Relaxed structures: Pmc21 AlGaN2(100) [wurtzite (11-20)] on R-3c Fe2O3(01-12)

1 cell of AlGaN2(100) on 1 of Fe2O3(01-12), with [001] along [2-1-10]; the film is strained by −0.7% and −1.9% in the plane and +0.9% along its normal. The learned potential PET-MAD placed the film on the substrate, for up to three pairs of terminations. DFT then relaxed up to 6 Å on each side of the interface, with the rest of the substrate held and the rest of the film rigid, and the same atoms of each slab alone.

The interface (12 Al, 24 Fe, 12 Ga, 24 N and 36 O atoms), relaxed in r2SCAN+rVV10:
108
Lattice="4.9925 0 0 0 5.3997 0 0 0 53.76" pbc="T T F"
O 1.751 1.476 7.311
O 0.748 4.176 7.31
Fe 0.171 0.567 7.73
Fe 2.327 3.267 7.731
O 4.027 2.062 8.277
O 3.464 4.761 8.277
Fe 2.541 0.875 9.084
Fe 4.95 3.574 9.083
O 0.787 0.126 9.522
O 1.712 2.824 9.522
O 3.268 1.038 10.867
O 4.223 3.739 10.866
Fe 0.003 0.26 11.24
Fe 2.494 2.961 11.241
O 0.962 1.763 11.965
O 1.534 4.463 11.965
Fe 2.496 0.539 12.738
Fe 0 3.239 12.738
O 3.263 2.472 13.089
O 4.225 5.172 13.089
O 1.729 0.662 14.498
O 0.767 3.362 14.498
Fe 2.496 2.595 14.849
Fe 0 5.295 14.849
O 4.03 1.371 15.621
O 3.458 4.071 15.621
Fe 2.496 0.147 16.394
Fe 0 2.847 16.394
O 1.729 2.08 16.745
O 0.767 4.78 16.745
O 3.263 0.27 18.154
O 4.225 2.97 18.154
Fe 2.496 2.203 18.505
Fe 0 4.903 18.505
O 0.962 0.98 19.278
O 1.534 3.679 19.278
Fe 0 2.455 20.05
Fe 2.496 5.155 20.05
O 3.263 1.689 20.401
O 4.225 4.389 20.401
O 0.767 2.578 21.81
O 1.729 5.278 21.81
Fe 2.496 1.812 22.161
Fe 0 4.511 22.161
O 4.029 0.594 22.93
O 3.46 3.298 22.926
Fe 4.981 2.079 23.695
Fe 2.511 4.782 23.691
O 1.719 1.321 24.023
O 0.786 4.018 24.027
O 4.209 2.254 25.438
O 3.273 4.953 25.462
Fe 2.462 1.508 25.766
Fe 0.036 4.204 25.764
O 0.948 0.288 26.53
O 1.544 2.983 26.565
Fe 2.527 4.426 27.288
Fe 4.922 1.785 27.368
O 3.077 1.182 27.658
O 4.426 3.724 27.674
N 0.302 1.018 29.162
Al 2.158 1.001 29.214
Al 4.54 4.665 29.208
N 2.654 4.639 29.257
Ga 4.607 1.933 30.721
N 0.138 3.781 30.747
N 2.674 1.893 30.756
Ga 2.066 3.719 30.774
N 0.224 1.01 32.315
Al 2.098 1.027 32.327
Al 4.583 4.645 32.328
N 2.713 4.663 32.336
N 2.649 1.895 33.902
Ga 4.589 1.931 33.898
Ga 2.091 3.748 33.911
N 0.153 3.784 33.903
N 0.221 1.015 35.486
Al 2.094 1.04 35.485
Al 4.592 4.643 35.485
N 2.719 4.669 35.484
N 2.645 1.901 37.069
Ga 4.587 1.932 37.07
N 0.149 3.783 37.069
Ga 2.09 3.751 37.069
N 0.221 1.015 38.654
Al 2.094 1.04 38.653
Al 4.592 4.643 38.653
N 2.719 4.669 38.653
N 2.645 1.901 40.237
Ga 4.587 1.932 40.238
N 0.149 3.783 40.237
Ga 2.09 3.751 40.237
N 0.216 1.01 41.816
Al 2.091 1.039 41.816
Al 4.587 4.644 41.816
N 2.713 4.672 41.816
N 2.643 1.887 43.404
Ga 4.585 1.938 43.379
Ga 2.089 3.744 43.379
N 0.146 3.795 43.404
N 0.222 1.014 44.985
Al 2.093 1.02 45.013
N 2.72 4.667 44.985
Al 4.59 4.662 45.013
Ga 4.473 2.098 46.367
Ga 1.977 3.583 46.367
N 2.667 1.879 46.55
N 0.172 3.802 46.551

The strained slab of Pmc21 AlGaN2(100) [wurtzite (11-20)] alone (12 Al, 12 Ga and 24 N atoms), relaxed in r2SCAN+rVV10:
48
Lattice="4.9925 0 0 0 5.3997 0 0 0 30.72" pbc="T T F"
N 0.245 1.057 6.643
N 2.741 4.671 6.643
Al 2.004 0.892 6.86
Al 4.5 4.835 6.86
Ga 4.605 1.968 8.2
Ga 2.109 3.76 8.2
N 2.665 1.918 8.255
N 0.168 3.81 8.255
N 0.223 1.042 9.828
N 2.72 4.686 9.827
Al 2.099 1.057 9.85
Al 4.596 4.671 9.85
N 2.654 1.921 11.42
Ga 4.594 1.954 11.413
N 0.159 3.807 11.421
Ga 2.099 3.775 11.412
N 0.224 1.038 13
Al 2.097 1.062 12.999
N 2.722 4.691 12.999
Al 4.595 4.666 12.999
N 2.648 1.923 14.583
Ga 4.59 1.955 14.584
N 0.152 3.805 14.584
Ga 2.093 3.774 14.583
N 0.224 1.038 16.168
Al 2.097 1.062 16.167
N 2.722 4.691 16.167
Al 4.595 4.666 16.168
N 2.648 1.923 17.751
Ga 4.59 1.955 17.752
N 0.152 3.805 17.752
Ga 2.093 3.774 17.751
N 0.219 1.033 19.33
Al 2.094 1.061 19.33
N 2.716 4.695 19.33
Al 4.59 4.667 19.33
N 2.646 1.91 20.918
Ga 4.588 1.961 20.893
N 0.15 3.817 20.918
Ga 2.093 3.767 20.893
N 0.226 1.037 22.499
Al 2.096 1.042 22.527
N 2.724 4.69 22.499
Al 4.594 4.684 22.527
Ga 4.476 2.12 23.882
Ga 1.98 3.606 23.881
N 2.671 1.902 24.064
N 0.175 3.824 24.065

The interface (12 Al, 24 Fe, 12 Ga, 24 N and 36 O atoms), relaxed in r2SCAN+rVV10:
108
Lattice="4.9925 0 0 0 5.3997 0 0 0 53.76" pbc="T T F"
O 1.751 1.476 7.265
O 0.748 4.176 7.264
Fe 0.171 0.567 7.685
Fe 2.327 3.267 7.686
O 4.027 2.062 8.232
O 3.464 4.761 8.231
Fe 2.541 0.875 9.038
Fe 4.95 3.574 9.037
O 0.787 0.126 9.476
O 1.712 2.824 9.476
O 3.268 1.038 10.822
O 4.223 3.739 10.821
Fe 0.003 0.26 11.195
Fe 2.494 2.961 11.196
O 0.962 1.763 11.92
O 1.534 4.463 11.92
Fe 2.496 0.539 12.693
Fe 0 3.239 12.693
O 3.263 2.472 13.043
O 4.225 5.172 13.043
O 1.729 0.662 14.452
O 0.767 3.362 14.452
Fe 2.496 2.595 14.803
Fe 0 5.295 14.803
O 4.03 1.371 15.576
O 3.458 4.071 15.576
Fe 2.496 0.147 16.349
Fe 0 2.847 16.349
O 1.729 2.08 16.7
O 0.767 4.78 16.7
O 3.263 0.27 18.109
O 4.225 2.97 18.109
Fe 2.496 2.203 18.459
Fe 0 4.903 18.459
O 0.962 0.98 19.232
O 1.534 3.679 19.232
Fe 0 2.455 20.005
Fe 2.496 5.155 20.005
O 3.263 1.689 20.356
O 4.225 4.389 20.356
O 0.767 2.578 21.765
O 1.729 5.278 21.765
Fe 2.496 1.812 22.116
Fe 0 4.511 22.116
O 4.029 0.593 22.883
O 3.46 3.297 22.878
Fe 4.981 2.079 23.648
Fe 2.509 4.779 23.645
O 1.718 1.319 23.983
O 0.784 4.017 23.989
O 4.216 2.248 25.389
O 3.265 4.939 25.407
Fe 2.469 1.507 25.72
Fe 0.026 4.2 25.726
O 0.943 0.276 26.52
O 1.548 2.971 26.555
Fe 4.936 1.782 27.328
Fe 2.524 4.438 27.267
O 3.125 1.103 27.569
O 4.378 3.691 27.607
Ga 2.167 1.049 29.229
N 0.264 1.109 29.195
Ga 4.569 4.684 29.22
N 2.624 4.612 29.271
Al 4.637 1.974 30.738
N 2.773 2.002 30.759
N 0.24 3.732 30.752
Al 2.103 3.743 30.777
N 0.185 1.111 32.328
Ga 2.124 1.067 32.333
N 2.674 4.618 32.347
Ga 4.61 4.659 32.335
N 2.747 1.996 33.909
Al 4.621 1.969 33.908
N 0.25 3.736 33.911
Al 2.122 3.762 33.918
N 0.181 1.109 35.492
Ga 2.122 1.077 35.492
N 2.678 4.626 35.492
Ga 4.619 4.658 35.493
N 2.751 1.995 37.076
Al 4.624 1.969 37.076
N 0.253 3.741 37.077
Al 2.126 3.766 37.076
N 0.181 1.109 38.66
Ga 2.122 1.077 38.66
N 2.678 4.626 38.66
Ga 4.619 4.658 38.661
N 2.751 1.995 40.244
Al 4.624 1.969 40.244
N 0.253 3.741 40.245
Al 2.126 3.766 40.244
N 0.19 1.111 41.822
Ga 2.13 1.076 41.826
N 2.686 4.624 41.821
Ga 4.626 4.659 41.827
N 2.747 1.989 43.414
Al 4.625 1.974 43.388
N 0.25 3.745 43.413
Al 2.128 3.759 43.387
N 0.199 1.108 44.984
Ga 2.137 1.065 45.038
N 2.695 4.626 44.983
Ga 4.634 4.668 45.037
Al 4.534 2.138 46.369
Al 2.036 3.596 46.366
N 2.777 1.979 46.588
N 0.28 3.755 46.588

The strained slab of Pmc21 AlGaN2(100) [wurtzite (11-20)] alone (12 Al, 12 Ga and 24 N atoms), relaxed in r2SCAN+rVV10:
48
Lattice="4.9925 0 0 0 5.3997 0 0 0 30.72" pbc="T T F"
N 0.214 1.14 6.653
N 2.71 4.638 6.653
Ga 2.025 0.946 6.82
Ga 4.521 4.832 6.82
N 2.765 2.021 8.218
Al 4.633 2.004 8.187
N 0.268 3.757 8.218
Al 2.136 3.773 8.187
N 0.187 1.141 9.805
Ga 2.128 1.094 9.817
N 2.683 4.637 9.805
Ga 4.624 4.684 9.817
N 2.755 2.02 11.389
Al 4.628 1.992 11.386
N 0.259 3.758 11.389
Al 2.132 3.787 11.385
N 0.189 1.131 12.969
Ga 2.13 1.099 12.968
N 2.686 4.648 12.968
Ga 4.627 4.68 12.969
N 2.759 2.017 14.552
Al 4.632 1.991 14.553
N 0.261 3.762 14.553
Al 2.134 3.787 14.552
N 0.189 1.131 16.137
Ga 2.13 1.099 16.136
N 2.686 4.648 16.136
Ga 4.627 4.68 16.137
N 2.759 2.017 17.72
Al 4.632 1.991 17.721
N 0.261 3.762 17.721
Al 2.134 3.787 17.72
N 0.198 1.133 19.299
Ga 2.138 1.098 19.303
N 2.693 4.646 19.298
Ga 4.634 4.681 19.303
N 2.755 2.01 20.89
Al 4.633 1.996 20.864
N 0.258 3.767 20.89
Al 2.136 3.781 20.863
N 0.207 1.13 22.46
Ga 2.145 1.087 22.515
N 2.703 4.648 22.459
Ga 4.642 4.69 22.514
Al 4.542 2.16 23.846
Al 2.044 3.618 23.843
N 2.785 2.001 24.065
N 0.288 3.777 24.064
